Relaxed point defects in CoS2 (Pnnm)

Each is one defect in a periodic cell, named by the atoms that it adds and removes. Nearby atoms may have rearranged, and its site needn't be the most stable one. Unless it was free, the lattice is the bulk crystal's, which may come from another functional.

Ni in place of one Co atom (Co23NiS48, net moment 25 μB), relaxed in r2SCAN+rVV10:
72
Lattice="9.0131 -5.4744 0 18.0262 0 0 -9.0131 10.9489 10.3808" pbc="T T T"
Co 13.523 -5.472 0.001
Co 22.536 -5.473 0.001
S 14.369 -3.368 0.001
S 18.881 -3.364 0.001
S 23.385 -3.364 0.001
S 9.88 -3.323 0.002
S 3.663 -2.106 0.001
S 8.167 -2.106 0.001
S 12.679 -2.102 0.001
S 17.168 -2.147 0.001
Ni 0.004 0.002 0.002
Co 9.017 0.001 0.001
Co 6.762 -2.733 1.733
Co 11.273 -2.731 1.736
Co 15.774 -2.74 1.736
Co 20.285 -2.737 1.733
S 5.914 -0.632 1.732
S 10.421 -0.624 1.735
S 14.923 -0.632 1.734
S 3.111 0.636 1.734
S 7.613 0.627 1.735
S 12.12 0.636 1.732
S 19.456 -0.636 1.768
S 16.603 0.64 1.768
Co 4.511 0.002 3.464
Co 9.016 0.002 3.463
Co 13.522 0.002 3.464
Co 18.029 0.002 3.466
S 0.854 2.113 3.465
S 5.359 2.108 3.462
S 9.862 2.105 3.466
S 14.372 2.11 3.466
S -0.843 3.374 3.465
S 3.66 3.369 3.462
S 8.165 3.365 3.466
S 12.674 3.369 3.466
S 7.613 0.633 5.188
S 12.119 0.633 5.19
S 16.626 0.633 5.196
S 21.132 0.633 5.194
Co 2.256 2.739 5.191
Co 6.763 2.739 5.192
Co 11.269 2.739 5.192
Co 15.776 2.739 5.191
S -3.1 4.845 5.189
S 1.406 4.846 5.188
S 5.913 4.845 5.194
S 10.419 4.845 5.196
S 5.359 2.11 6.917
S 9.867 2.113 6.918
S 14.372 2.108 6.921
S 18.875 2.105 6.918
S 3.661 3.369 6.917
S 8.17 3.374 6.919
S 12.673 3.369 6.921
S 17.178 3.365 6.917
Co 0.003 5.476 6.918
Co 4.511 5.476 6.919
Co 9.016 5.476 6.921
Co 13.522 5.477 6.919
S 1.43 4.838 8.616
S 14.923 4.843 8.65
S 10.421 4.851 8.648
S -1.423 6.114 8.616
S 3.111 6.11 8.65
S 7.613 6.102 8.648
Co 2.26 8.218 8.647
Co 6.761 8.209 8.647
Co 11.272 8.212 8.65
S 5.914 4.842 8.651
S 12.12 6.11 8.651
Co -2.251 8.216 8.65
